Relaxed structures from a DFT study of La on Si's site in SiC (P63mc)

They can include metastable forms and reference structures, such as a clean host or a free molecule. Learned potentials proposed many of the starting structures, and made any amorphous part.

A periodic cell (C48LaSi47, charge +1, atomic moments summing to 1.3 μB), relaxed in r2SCAN:
96
Lattice="0 0 10.0772 9.2335 5.3309 0 0 10.6619 0" pbc="T T T"
C 7.333 8.238 1.73
C 0.029 10.231 1.732
C 1.721 2.77 1.818
C 4.652 2.689 1.88
C 0.003 5.317 1.888
C 3.116 5.35 1.88
C 6.191 5.351 1.891
C 1.555 7.928 1.875
C 4.541 8.021 1.87
C 3.068 10.672 1.888
C 6.104 10.711 1.875
C 7.678 13.25 1.871
Si 3.108 1.811 2.499
Si 4.629 4.45 2.515
Si 1.583 4.452 2.499
Si 0.005 7.084 2.51
Si 3.072 7.088 2.513
Si 6.038 7.143 2.498
Si 1.591 9.68 2.503
Si 4.598 9.791 2.51
Si 7.639 9.866 2.502
Si 6.135 12.444 2.513
Si 7.668 14.986 2.498
La 9.031 6.993 2.56
C 3.088 1.787 4.409
C 1.553 4.446 4.408
C 4.633 4.451 4.408
C 0.008 7.107 4.402
C 3.088 7.109 4.4
C 6.176 7.121 4.399
C 1.545 9.776 4.404
C 4.619 9.78 4.402
C 7.699 9.778 4.403
C 6.162 12.448 4.4
C 7.717 15.115 4.399
C 0.022 1.789 4.886
Si 4.632 2.675 5.035
Si 0.015 5.334 5.033
Si 3.095 5.339 5.034
Si 6.166 5.336 5.034
Si 1.55 7.985 5.029
Si 4.612 8.009 5.029
Si 3.088 10.673 5.034
Si 6.151 10.677 5.029
Si 7.704 13.317 5.029
Si 1.615 2.709 5.114
Si 7.649 8.048 5.136
Si 0.022 10.596 5.138
C 4.631 2.675 6.916
C 0.007 5.33 6.919
C 3.094 5.338 6.916
C 6.17 5.339 6.922
C 1.548 7.987 6.908
C 4.612 8.002 6.908
C 3.08 10.668 6.919
C 6.152 10.674 6.908
C 7.697 13.32 6.908
C 1.569 2.683 6.985
C 7.677 8.016 6.995
C 0.009 10.637 6.997
Si 1.552 6.213 7.55
Si 4.625 6.229 7.55
Si 0.006 8.838 7.549
Si 3.074 8.888 7.546
Si 6.119 8.913 7.549
Si 7.696 11.544 7.546
Si 6.169 14.217 7.55
Si 0.015 3.57 7.58
Si 3.116 3.575 7.567
Si 7.694 6.219 7.581
Si 1.561 11.555 7.581
Si 4.618 11.565 7.55
C 3.113 3.574 9.431
C 1.549 6.204 9.443
C 4.63 6.231 9.446
C 0.001 8.821 9.411
C 3.062 8.889 9.44
C 6.1 8.918 9.411
C 7.691 11.534 9.439
C 4.609 11.567 9.443
C 6.173 14.222 9.446
C 1.542 0.891 9.466
C 0.004 3.556 9.465
C 7.71 6.228 9.479
Si 7.642 8.049 9.995
Si 0.019 10.591 9.997
Si 1.579 2.689 10.07
Si 4.628 2.679 10.073
Si 0.003 5.33 10.075
Si 3.095 5.334 10.072
Si 6.163 5.335 10.072
Si 1.543 7.97 10.065
Si 4.591 8.008 10.06
Si 3.078 10.665 10.076
Si 6.135 10.68 10.065
Si 7.692 13.3 10.06

A periodic cell (C48LaSi47, charge +3), relaxed in r2SCAN:
96
Lattice="0 0 10.0772 9.2335 5.3309 0 0 10.6619 0" pbc="T T T"
Si 3.08 10.672 0.001
C 7.311 8.226 1.659
C 1.764 2.789 1.792
C 0.015 10.388 1.79
C 4.643 2.699 1.881
C 6.172 5.349 1.887
C 3.114 5.371 1.875
C 1.532 7.963 1.88
C 4.549 8.032 1.867
C 9.232 10.645 1.886
C 3.067 10.675 1.89
C 6.098 10.713 1.865
C 7.693 13.287 1.875
Si 1.591 4.491 2.516
Si 4.628 4.457 2.528
Si 0.003 7.101 2.529
Si 3.06 7.118 2.53
Si 6.023 7.119 2.494
Si 1.571 9.736 2.53
Si 4.588 9.8 2.52
Si 7.626 9.891 2.491
Si 3.126 12.444 2.525
Si 6.139 12.467 2.53
Si 7.674 15.049 2.525
La 8.992 7.25 2.716
C 1.551 4.426 4.414
C 4.636 4.447 4.412
C 0.01 7.101 4.413
C 3.089 7.102 4.407
C 6.189 7.119 4.394
C 7.711 9.746 4.39
C 1.554 9.762 4.422
C 4.62 9.778 4.405
C 3.099 12.442 4.421
C 6.172 12.442 4.406
C 7.718 15.112 4.418
C 0.068 1.74 4.909
Si 0.015 5.329 5.038
Si 3.1 5.334 5.043
Si 6.169 5.33 5.044
Si 1.553 7.98 5.045
Si 4.612 8.007 5.031
Si 6.15 10.666 5.03
Si 4.641 13.334 5.044
Si 7.708 13.316 5.043
Si 1.643 2.695 5.149
Si 3.088 10.663 5.05
Si 7.643 8.03 5.167
Si 0.033 10.565 5.151
C 4.632 2.677 6.921
C 0.008 5.328 6.921
C 3.093 5.34 6.922
C 6.168 5.339 6.923
C 1.547 7.988 6.925
C 4.613 8.001 6.905
C 3.083 10.666 6.928
C 6.157 10.677 6.904
C 7.701 13.323 6.922
C 1.577 2.682 7.006
C 7.688 8.009 7.006
C 0.012 10.63 7.009
Si 4.627 6.229 7.549
Si 6.111 8.915 7.538
Si 7.696 11.547 7.547
Si 0.021 3.573 7.576
Si 3.122 3.58 7.576
Si 1.55 6.218 7.554
Si 7.696 6.203 7.577
Si 0.007 8.843 7.573
Si 3.073 8.889 7.552
Si 1.558 11.547 7.585
Si 4.614 11.565 7.551
Si 6.169 14.217 7.554
C 3.115 3.592 9.444
C 6.17 3.568 9.448
C 1.542 6.217 9.448
C 4.628 6.24 9.444
C 0 8.845 9.445
C 3.059 8.898 9.444
C 6.09 8.933 9.398
C 7.691 11.544 9.443
C 4.605 11.577 9.442
C 1.547 0.897 9.467
C 0 3.564 9.46
C 7.698 6.232 9.462
Si 7.636 8.045 9.941
Si 1.573 2.689 10.035
Si 0.013 10.645 10.03
Si 4.633 2.689 10.073
Si 0.004 5.344 10.07
Si 6.158 5.343 10.069
Si 3.093 5.356 10.069
Si 1.543 7.991 10.073
Si 4.586 8.02 10.053
Si 6.133 10.695 10.054
Si 7.693 13.323 10.066

A periodic cell (C48LaSi47, charge +3, atomic moments summing to 1.2 μB), relaxed in r2SCAN:
96
Lattice="0 0 10.0772 9.2335 5.3309 0 0 10.6619 0" pbc="T T T"
C 7.319 8.213 1.647
C 1.819 2.821 1.77
C 0.002 10.346 1.771
C 4.643 2.686 1.878
C 6.164 5.339 1.883
C 3.107 5.36 1.875
C 1.535 7.965 1.877
C 4.553 8.025 1.858
C 9.229 10.648 1.882
C 3.066 10.667 1.887
C 6.095 10.703 1.858
C 7.684 13.284 1.876
Si 4.619 4.446 2.523
Si 1.581 4.517 2.526
Si 3.063 7.109 2.523
Si 6.023 7.106 2.487
Si 1.581 9.724 2.534
Si 4.593 9.785 2.514
Si 7.625 9.887 2.484
Si 3.145 12.426 2.533
Si 6.145 12.449 2.522
Si 9.23 12.433 2.523
Si 7.651 15.031 2.527
La 8.994 7.256 2.698
C 1.548 4.421 4.413
C 4.633 4.437 4.408
C 0.01 7.094 4.408
C 3.091 7.094 4.402
C 6.193 7.105 4.385
C 7.715 9.738 4.383
C 1.557 9.756 4.421
C 4.623 9.767 4.398
C 3.1 12.43 4.42
C 6.171 12.431 4.402
C 7.715 15.104 4.414
C 0.079 1.731 4.878
Si 0.015 5.325 5.038
Si 3.102 5.326 5.041
Si 6.167 5.319 5.04
Si 1.553 7.97 5.042
Si 4.617 7.998 5.026
Si 3.095 10.651 5.049
Si 6.153 10.658 5.024
Si 4.646 13.327 5.043
Si 7.708 13.307 5.041
Si 1.647 2.689 5.146
Si 0.033 10.557 5.144
Si 7.644 8.023 5.152
C 0.006 5.323 6.918
C 3.09 5.332 6.919
C 6.165 5.329 6.919
C 1.547 7.98 6.92
C 4.613 7.99 6.899
C 3.085 10.657 6.924
C 6.159 10.666 6.898
C 4.633 13.328 6.92
C 7.699 13.315 6.919
C 1.577 2.675 7.001
C 7.692 7.998 6.99
C 0.01 10.623 7.002
Si 4.626 6.221 7.546
Si 3.075 8.879 7.546
Si 6.113 8.91 7.526
Si 7.697 11.541 7.545
Si 4.62 11.556 7.546
Si 0.02 3.568 7.566
Si 3.124 3.574 7.566
Si 1.55 6.21 7.552
Si 7.693 6.195 7.566
Si 0.006 8.835 7.565
Si 1.561 11.538 7.573
Si 6.169 14.21 7.552
C 3.111 3.578 9.446
C 1.542 6.214 9.447
C 4.624 6.228 9.442
C 3.059 8.888 9.44
C 6.09 8.923 9.387
C 7.69 11.542 9.441
C 4.604 11.566 9.439
C 6.165 14.217 9.447
C 9.23 14.178 9.443
C 7.689 6.225 9.454
C 9.228 8.89 9.454
C 1.543 11.55 9.46
Si 7.627 8.036 9.923
Si 1.562 2.677 9.998
Si 4.588 8.005 10.041
Si 0.002 10.639 10
Si 6.133 10.682 10.041
Si 4.628 2.671 10.067
Si 0 5.338 10.061
Si 3.087 5.346 10.065
Si 6.151 5.328 10.062
Si 1.538 7.985 10.066
Si 3.079 10.661 10.068
Si 7.687 13.311 10.064

A periodic cell (C48LaSi47, atomic moments summing to 0.7 μB), relaxed in r2SCAN:
96
Lattice="0 0 10.0772 9.2335 5.3309 0 0 10.6619 0" pbc="T T T"
Si 0.002 5.326 0.002
Si 3.075 10.666 0.001
C 7.309 8.262 1.74
C 0.037 10.176 1.731
C 1.781 2.806 1.797
C 4.665 2.696 1.882
C 0.003 5.312 1.889
C 3.128 5.358 1.882
C 6.199 5.356 1.892
C 1.563 7.916 1.878
C 4.54 8.023 1.874
C 3.063 10.674 1.888
C 6.099 10.724 1.879
C 7.68 13.246 1.874
La 9.067 7.002 2.367
Si 3.119 1.818 2.507
Si 1.593 4.459 2.507
Si 4.636 4.455 2.518
Si 0.006 7.08 2.512
Si 3.078 7.088 2.516
Si 6.049 7.154 2.511
Si 1.591 9.667 2.513
Si 4.597 9.794 2.512
Si 7.629 9.867 2.513
Si 6.138 12.448 2.516
Si 7.675 14.986 2.512
C 3.085 1.789 4.411
C 1.552 4.444 4.412
C 4.631 4.451 4.41
C 0.005 7.106 4.405
C 3.085 7.108 4.403
C 6.166 7.123 4.407
C 1.542 9.771 4.409
C 4.617 9.78 4.405
C 7.693 9.78 4.41
C 6.159 12.446 4.403
C 7.712 15.107 4.406
C 0.009 1.784 4.699
Si 4.625 2.673 5.033
Si 0.01 5.327 5.029
Si 3.088 5.335 5.033
Si 6.169 5.339 5.03
Si 1.546 7.99 5.029
Si 4.614 8.006 5.029
Si 3.08 10.674 5.029
Si 6.153 10.672 5.029
Si 7.701 13.321 5.029
Si 1.55 2.673 5.083
Si 7.701 8.01 5.099
Si 0.014 10.663 5.101
C 4.632 2.675 6.914
C 0.005 5.328 6.921
C 3.094 5.339 6.914
C 6.17 5.339 6.924
C 1.547 7.984 6.909
C 4.608 8.002 6.909
C 3.077 10.668 6.921
C 6.148 10.675 6.91
C 7.695 13.317 6.909
C 1.571 2.684 6.971
C 7.67 8.018 6.979
C 0.006 10.631 6.98
Si 1.551 6.21 7.548
Si 4.626 6.229 7.548
Si 0.005 8.845 7.538
Si 3.071 8.889 7.545
Si 6.124 8.909 7.539
Si 7.695 11.542 7.545
Si 4.615 11.565 7.548
Si 6.169 14.218 7.548
Si 1.548 0.896 7.569
Si 0.01 3.558 7.569
Si 3.109 3.572 7.553
Si 7.703 6.225 7.571
C 3.125 3.581 9.418
C 1.55 6.199 9.444
C 4.633 6.234 9.446
C 0.002 8.806 9.403
C 3.059 8.889 9.441
C 6.09 8.924 9.403
C 7.689 11.53 9.441
C 4.606 11.57 9.444
C 6.176 14.222 9.446
C 1.539 0.893 9.47
C 0.004 3.552 9.469
C 7.712 6.23 9.486
Si 7.622 8.063 9.998
Si 0.02 10.565 9.991
Si 1.601 2.703 10.058
Si 4.632 2.682 10.074
Si 3.1 5.335 10.074
Si 6.166 5.337 10.076
Si 1.544 7.964 10.068
Si 4.59 8.011 10.065
Si 6.13 10.681 10.07
Si 7.692 13.295 10.064

A periodic cell (C48LaSi47, charge +2, atomic moments summing to 0.6 μB), relaxed in r2SCAN:
96
Lattice="0 0 10.0772 9.2335 5.3309 0 0 10.6619 0" pbc="T T T"
C 0.071 10.174 1.749
C 1.758 2.792 1.801
C 7.311 8.296 1.753
C 4.644 2.695 1.878
C 0.003 5.323 1.889
C 3.117 5.34 1.878
C 6.206 5.359 1.892
C 1.562 7.927 1.875
C 4.547 8.025 1.865
C 3.073 10.668 1.888
C 6.104 10.719 1.875
C 7.684 13.252 1.866
La 8.973 6.949 2.293
Si 1.569 4.474 2.53
Si 4.63 4.451 2.528
Si 0.012 7.086 2.523
Si 3.077 7.08 2.526
Si 6.023 7.139 2.532
Si 1.634 9.66 2.538
Si 4.604 9.796 2.522
Si 7.641 9.912 2.537
Si 3.121 12.449 2.529
Si 6.13 12.45 2.525
Si 7.657 14.973 2.532
C 3.09 1.785 4.416
C 1.551 4.449 4.417
C 4.632 4.452 4.414
C 0.009 7.107 4.41
C 3.088 7.107 4.407
C 6.165 7.121 4.407
C 1.554 9.767 4.416
C 4.62 9.782 4.41
C 7.695 9.789 4.415
C 6.16 12.449 4.406
C 7.71 15.106 4.407
C 0.011 1.785 4.651
Si 4.63 2.675 5.041
Si 0.012 5.333 5.044
Si 3.092 5.338 5.041
Si 6.166 5.337 5.041
Si 1.549 7.984 5.039
Si 4.612 8.011 5.037
Si 3.087 10.672 5.044
Si 6.151 10.678 5.039
Si 7.704 13.315 5.037
Si 1.572 2.684 5.067
Si 7.684 8.025 5.083
Si 0.02 10.638 5.083
C 4.63 2.675 6.92
C 0.007 5.329 6.927
C 3.092 5.338 6.92
C 6.172 5.34 6.929
C 1.549 7.985 6.916
C 4.609 8 6.914
C 3.08 10.669 6.927
C 6.151 10.676 6.916
C 7.694 13.318 6.914
C 1.559 2.678 6.956
C 7.681 8.013 6.967
C 0.008 10.642 6.966
Si 3.106 3.57 7.547
Si 4.626 6.228 7.55
Si 0.005 8.845 7.53
Si 3.073 8.89 7.547
Si 6.125 8.909 7.53
Si 7.697 11.543 7.547
Si 1.551 0.896 7.556
Si 0.012 3.56 7.557
Si 1.551 6.211 7.551
Si 7.703 6.224 7.561
Si 4.617 11.565 7.551
Si 6.168 14.219 7.55
C 3.117 3.576 9.425
C 1.552 6.202 9.445
C 4.633 6.231 9.448
C 0.003 8.809 9.412
C 3.063 8.892 9.442
C 6.091 8.925 9.412
C 7.692 11.533 9.442
C 4.608 11.571 9.445
C 6.174 14.224 9.448
C 0.001 3.558 9.466
C 7.717 6.232 9.494
C 1.543 11.549 9.464
Si 1.585 2.692 10.025
Si 7.628 8.07 9.96
Si 0.032 10.568 9.959
Si 4.631 2.68 10.068
Si 0.005 5.338 10.075
Si 3.097 5.336 10.068
Si 6.16 5.333 10.071
Si 1.554 7.964 10.064
Si 4.586 8.005 10.056
Si 3.086 10.663 10.075
Si 6.134 10.691 10.064
Si 7.687 13.296 10.057

A periodic cell (C48LaSi47, charge +2, atomic moments summing to 1.9 μB), relaxed in r2SCAN:
96
Lattice="0 0 10.0772 9.2335 5.3309 0 0 10.6619 0" pbc="T T T"
C 7.305 8.239 1.705
C 0.015 10.204 1.705
C 1.725 2.773 1.807
C 0.007 5.317 1.882
C 6.182 5.346 1.881
C 3.117 5.354 1.873
C 1.55 7.935 1.868
C 4.554 8.023 1.867
C 3.069 10.675 1.881
C 6.108 10.701 1.867
C 4.657 13.349 1.873
C 7.687 13.26 1.868
Si 3.119 1.81 2.497
Si 4.623 4.446 2.514
Si 1.588 4.462 2.497
Si 0.005 7.085 2.513
Si 3.073 7.09 2.512
Si 6.032 7.117 2.512
Si 1.607 9.681 2.509
Si 4.599 9.79 2.513
Si 7.649 9.879 2.509
Si 6.138 12.444 2.512
Si 7.641 14.993 2.512
La 9.062 7.009 2.579
C 3.087 1.787 4.401
C 1.552 4.446 4.401
C 4.63 4.45 4.404
C 0.006 7.104 4.401
C 3.085 7.11 4.397
C 6.17 7.118 4.401
C 1.541 9.779 4.401
C 4.617 9.781 4.401
C 7.701 9.773 4.401
C 6.162 12.444 4.398
C 7.71 15.111 4.401
C 0.017 1.787 4.884
Si 4.633 2.675 5.032
Si 0.016 5.332 5.032
Si 3.095 5.34 5.031
Si 6.16 5.333 5.035
Si 1.547 7.983 5.028
Si 4.607 8.011 5.03
Si 3.087 10.675 5.032
Si 6.148 10.675 5.028
Si 7.702 13.312 5.03
Si 1.624 2.715 5.109
Si 7.634 8.048 5.133
Si 0.014 10.583 5.134
C 4.631 2.674 6.91
C 0.006 5.329 6.915
C 3.092 5.339 6.91
C 6.167 5.337 6.918
C 1.548 7.988 6.906
C 4.612 8.002 6.908
C 3.08 10.668 6.915
C 6.153 10.674 6.906
C 7.697 13.32 6.908
C 1.57 2.683 6.975
C 7.677 8.017 6.988
C 0.009 10.636 6.988
Si 1.552 6.212 7.544
Si 4.624 6.228 7.545
Si 0.007 8.837 7.544
Si 3.074 8.89 7.542
Si 6.118 8.914 7.544
Si 7.697 11.544 7.542
Si 4.617 11.565 7.544
Si 6.168 14.217 7.545
Si 0.017 3.57 7.568
Si 3.12 3.577 7.56
Si 7.693 6.218 7.564
Si 1.561 11.556 7.568
C 3.117 3.576 9.426
C 1.549 6.205 9.438
C 4.632 6.232 9.44
C 0.004 8.824 9.414
C 3.065 8.888 9.436
C 6.105 8.918 9.414
C 7.692 11.537 9.436
C 4.61 11.566 9.438
C 6.174 14.222 9.44
C 1.548 0.895 9.456
C 0.01 3.558 9.456
C 7.705 6.226 9.464
Si 7.654 8.041 9.959
Si 0.018 10.604 9.959
Si 1.587 2.693 10.052
Si 4.632 2.678 10.063
Si 0.003 5.333 10.066
Si 3.096 5.338 10.063
Si 6.159 5.333 10.062
Si 1.548 7.969 10.055
Si 4.593 8.005 10.055
Si 3.082 10.664 10.066
Si 6.137 10.683 10.055
Si 7.69 13.302 10.055

A periodic cell (C92LaSi91, charge -1), relaxed in r2SCAN:
184
Lattice="1.5389 7.9964 10.0772 10.7724 7.9964 0 -9.2335 10.6619 0" pbc="T T T"
Si 0 5.323 0.006
Si 6.164 5.338 0
Si -3.095 5.367 0.009
Si 3.096 5.365 0.013
Si -4.631 8.009 0.002
Si -1.541 7.991 0.009
Si 1.523 7.994 0.01
Si 4.581 8.003 0.013
Si -3.045 10.648 0.012
Si 0.01 10.654 0.009
Si 3.076 10.655 0.01
Si 6.149 10.663 0.004
Si -4.605 13.337 0.005
Si -1.555 13.292 0.009
Si 1.542 13.309 0.002
Si 4.638 13.299 0.011
C 1.537 2.66 1.892
C -0.002 5.328 1.896
C 3.081 5.339 1.901
C -4.624 8.001 1.892
C -1.541 7.993 1.898
C 1.534 7.994 1.898
C 4.61 7.995 1.9
C 7.703 7.995 1.887
C -6.162 10.665 1.894
C -3.072 10.655 1.9
C 0.004 10.659 1.897
C 3.077 10.66 1.898
C 6.159 10.659 1.895
C 9.235 10.654 1.889
C -4.615 13.325 1.895
C -1.544 13.32 1.896
C 1.54 13.329 1.891
C 4.623 13.324 1.898
C 7.689 13.333 1.895
C -3.072 15.993 1.888
C 0.005 15.997 1.889
C 3.073 15.999 1.891
C 1.54 18.658 2.329
Si -1.546 4.438 2.521
Si 1.541 4.44 2.524
Si -3.086 7.109 2.523
Si 0 7.107 2.532
Si 3.072 7.112 2.539
Si 6.16 7.107 2.519
Si -4.619 9.777 2.528
Si -1.536 9.771 2.528
Si 1.54 9.768 2.533
Si 4.619 9.773 2.525
Si 7.698 9.768 2.527
Si -6.159 12.439 2.53
Si -3.079 12.433 2.529
Si 0.001 12.441 2.519
Si 3.078 12.442 2.52
Si 6.157 12.435 2.529
Si -4.612 15.103 2.519
Si -1.534 15.102 2.521
Si 1.539 15.109 2.526
Si 4.612 15.105 2.525
Si 10.773 9.788 2.612
Si -0.011 17.761 2.609
Si 3.091 17.763 2.612
C 1.542 4.448 4.417
C -0.001 7.107 4.427
C 3.073 7.112 4.432
C -4.61 9.774 4.424
C -1.536 9.771 4.416
C 1.54 9.77 4.427
C 4.617 9.774 4.415
C 7.695 9.767 4.427
C -6.158 12.437 4.431
C -3.077 12.433 4.423
C 0.002 12.448 4.407
C 3.077 12.449 4.408
C 6.153 12.433 4.423
C 9.218 12.438 4.411
C -4.607 15.099 4.408
C -1.54 15.097 4.417
C 1.539 15.111 4.426
C 4.617 15.1 4.42
C 7.682 15.102 4.41
C -3.077 17.764 4.409
C -0.042 17.744 4.489
C 3.123 17.745 4.492
C 1.539 20.486 4.493
Si -0.013 5.322 5.03
Si -1.552 7.989 5.029
Si 4.626 7.992 5.029
Si -3.071 10.658 5.048
Si 0.001 10.675 5.028
Si 3.079 10.676 5.029
Si 6.154 10.656 5.049
Si -4.614 13.325 5.045
Si -1.539 13.326 5.042
Si 1.539 13.334 5.043
Si 4.617 13.328 5.044
Si 7.686 13.328 5.043
Si -6.143 15.988 5.029
Si -3.075 15.99 5.04
Si 6.151 15.994 5.045
Si 1.539 18.658 5.018
Si 1.535 7.996 5.085
Si 9.222 10.672 5.07
Si -0.009 15.98 5.07
Si 3.086 15.981 5.072
Si -1.553 18.653 5.069
Si 4.633 18.657 5.074
Si 3.085 21.341 5.072
C -3.072 10.659 6.937
C -0.003 10.692 6.895
C 3.081 10.694 6.896
C 6.151 10.66 6.94
C -4.609 13.321 6.932
C -1.541 13.333 6.929
C 1.54 13.331 6.933
C 4.618 13.334 6.931
C 7.686 13.325 6.933
C 10.747 13.304 6.897
C -6.13 15.973 6.897
C -3.074 15.993 6.929
C 6.145 15.998 6.931
C 9.205 15.979 6.895
C -4.59 18.65 6.897
C -1.541 18.657 6.948
C 1.543 18.657 6.93
C -0.014 21.318 6.95
C 1.538 7.996 7.005
C 0 15.982 6.951
C 3.073 15.984 6.952
C 4.628 18.662 6.954
C 3.087 21.328 6.954
Si -0.078 8.929 7.529
Si 3.153 8.931 7.531
Si 1.538 11.55 7.548
Si 9.232 14.214 7.547
Si -7.695 16.79 7.53
Si -4.618 16.885 7.547
Si 7.689 11.549 7.572
Si -1.54 11.561 7.567
Si 4.619 11.562 7.569
Si -3.078 14.22 7.563
Si 0 14.21 7.571
Si 3.078 14.212 7.573
Si 6.153 14.224 7.564
Si -1.539 16.878 7.569
Si 1.536 16.884 7.568
Si 4.609 16.881 7.572
Si 7.685 16.879 7.567
Si -3.071 19.546 7.576
Si 0.004 19.536 7.568
Si 3.079 19.544 7.569
Si 6.166 19.545 7.574
Si 1.531 22.2 7.573
Si 4.63 22.205 7.575
C 3.43 9.092 9.309
C 10.419 17.087 9.305
C 3.076 24.469 9.307
C 1.539 11.539 9.448
C 9.248 14.222 9.446
C -4.632 16.896 9.447
C -1.58 11.622 9.462
C 4.658 11.622 9.464
C -3.088 14.237 9.458
C 0.002 14.214 9.464
C 3.077 14.216 9.466
C 6.166 14.237 9.459
C -1.541 16.871 9.463
C 1.53 16.877 9.463
C 4.589 16.878 9.464
C 7.617 16.883 9.463
C -2.996 19.549 9.469
C 0.014 19.521 9.463
C 3.083 19.532 9.462
C 6.158 19.531 9.464
C 1.503 22.138 9.464
C 4.659 22.142 9.466
C -1.532 22.217 9.463
La 1.538 8 10.073
Si -0.063 10.713 10.059
Si 3.141 10.715 10.062
Si 9.16 16.021 10.058
Si -4.542 18.691 10.063
Si 1.526 23.906 10.06
Si 4.628 23.91 10.061

A periodic cell (C92LaSi91, charge +1, atomic moments summing to 1.2 μB), relaxed in r2SCAN:
184
Lattice="1.5389 7.9964 10.0772 10.7724 7.9964 0 -9.2335 10.6619 0" pbc="T T T"
Si 0 5.337 0.009
Si 6.157 5.334 0.003
Si -3.095 5.373 0.01
Si 3.091 5.353 0.012
Si -4.621 8.004 0.006
Si -1.541 7.993 0.014
Si 1.524 7.993 0.015
Si 4.576 7.997 0.015
Si -3.062 10.65 0.013
Si 0.004 10.651 0.013
Si 3.074 10.652 0.014
Si 6.144 10.67 0.006
Si -4.613 13.334 0.007
Si -1.562 13.291 0.011
Si 1.545 13.299 0.006
Si 4.641 13.293 0.011
Si -0.043 15.88 0.001
Si 3.138 15.889 -0.001
C 1.542 2.672 1.897
C -0.001 5.334 1.9
C 3.083 5.34 1.901
C -4.62 7.999 1.895
C -1.54 7.994 1.903
C 1.536 7.995 1.904
C 4.609 7.995 1.902
C 7.701 7.999 1.888
C -6.15 10.664 1.898
C -3.072 10.658 1.9
C 0.004 10.659 1.901
C 3.075 10.657 1.902
C 6.155 10.659 1.895
C 9.231 10.665 1.89
C -4.616 13.325 1.896
C -1.542 13.322 1.895
C 1.54 13.328 1.892
C 4.621 13.32 1.898
C 7.687 13.333 1.897
C -3.072 15.994 1.889
C 0.008 15.995 1.889
C 3.079 15.992 1.892
C 1.552 18.667 2.35
Si -1.547 4.456 2.526
Si 1.545 4.454 2.526
Si -3.083 7.109 2.527
Si 0 7.111 2.536
Si 3.07 7.112 2.543
Si 6.146 7.105 2.526
Si -4.606 9.772 2.532
Si -1.535 9.771 2.53
Si 1.538 9.767 2.54
Si 4.614 9.773 2.531
Si 7.69 9.779 2.531
Si -6.153 12.442 2.534
Si -3.079 12.434 2.531
Si 0.001 12.437 2.523
Si 3.078 12.435 2.526
Si 6.155 12.435 2.532
Si -4.613 15.102 2.52
Si -1.545 15.095 2.527
Si 1.544 15.097 2.533
Si 4.626 15.094 2.531
Si 10.779 9.853 2.599
Si -0.059 17.735 2.612
Si 3.149 17.738 2.602
C 1.541 4.444 4.418
C -0.001 7.107 4.435
C 3.069 7.112 4.441
C -4.614 9.773 4.426
C -1.539 9.772 4.419
C 1.537 9.766 4.44
C 4.615 9.773 4.422
C 7.692 9.769 4.424
C -6.157 12.437 4.429
C -3.076 12.434 4.422
C 0.002 12.448 4.411
C 3.076 12.443 4.416
C 6.152 12.434 4.424
C 9.22 12.436 4.414
C -4.607 15.099 4.409
C -1.538 15.102 4.418
C 1.538 15.108 4.425
C 4.614 15.101 4.421
C 7.683 15.101 4.415
C -3.078 17.767 4.414
C -0.021 17.757 4.479
C 3.098 17.757 4.48
C 1.537 20.46 4.478
Si -0.012 5.321 5.027
Si -1.555 7.992 5.028
Si 4.62 7.996 5.041
Si -3.074 10.659 5.047
Si -0.004 10.675 5.026
Si 3.077 10.67 5.04
Si -4.611 13.324 5.044
Si -1.539 13.326 5.042
Si 1.539 13.328 5.047
Si 4.614 13.325 5.047
Si 7.684 13.327 5.045
Si -6.142 15.985 5.026
Si -3.076 15.991 5.043
Si 6.15 15.992 5.047
Si 1.532 7.994 5.086
Si 6.15 10.659 5.051
Si 9.215 10.67 5.064
Si -0.005 15.975 5.069
Si 3.081 15.976 5.069
Si -1.558 18.661 5.068
Si 1.539 18.658 5.071
Si 4.634 18.662 5.07
Si 3.09 21.336 5.064
C -3.076 10.66 6.936
C -0.007 10.698 6.899
C 3.077 10.68 6.916
C 6.151 10.66 6.94
C -4.608 13.317 6.93
C -1.543 13.337 6.928
C 1.538 13.331 6.935
C 4.616 13.331 6.934
C 7.688 13.325 6.935
C 10.747 13.3 6.904
C -6.128 15.967 6.899
C -3.077 15.993 6.93
C -0.002 15.986 6.948
C 3.071 15.986 6.948
C 6.142 15.994 6.932
C 9.202 15.983 6.904
C -4.604 18.653 6.916
C -1.543 18.655 6.945
C -0.014 21.314 6.942
C 3.082 21.322 6.946
C 1.525 7.988 7.038
C 1.539 18.656 6.951
C 4.621 18.658 6.95
Si -0.085 8.94 7.507
Si 9.229 14.213 7.544
Si -7.691 16.781 7.498
Si 3.136 8.922 7.564
Si 7.687 11.549 7.57
Si -1.549 11.569 7.562
Si 1.538 11.555 7.555
Si 4.617 11.559 7.569
Si -3.08 14.22 7.563
Si -0.002 14.211 7.571
Si 3.078 14.212 7.572
Si 6.151 14.22 7.564
Si -4.615 16.883 7.552
Si -1.542 16.877 7.57
Si 1.534 16.877 7.576
Si 4.607 16.878 7.572
Si 7.673 16.881 7.558
Si -3.075 19.546 7.575
Si -0.005 19.538 7.574
Si 3.08 19.542 7.575
Si 6.162 19.542 7.57
Si 1.528 22.189 7.559
Si 4.632 22.193 7.564
C 10.399 17.127 9.316
C 3.1 24.409 9.311
C 3.312 9.026 9.38
C 9.259 14.229 9.447
C -1.588 11.625 9.458
C 1.536 11.551 9.455
C 4.64 11.598 9.464
C -3.089 14.234 9.458
C 0 14.219 9.464
C 3.079 14.216 9.466
C 6.164 14.23 9.459
C -4.625 16.888 9.452
C -1.54 16.875 9.464
C 1.531 16.876 9.468
C 4.591 16.877 9.464
C 7.617 16.89 9.456
C -3.026 19.547 9.467
C 0.005 19.524 9.466
C 3.079 19.529 9.465
C 6.153 19.529 9.463
C 1.511 22.135 9.454
C 4.654 22.134 9.458
C -1.535 22.216 9.462
Si 3.116 10.7 10.072
Si -0.061 10.763 10.072
La 12.166 15.901 10.052
Si 9.125 16.016 10.073
Si -4.569 18.68 10.074
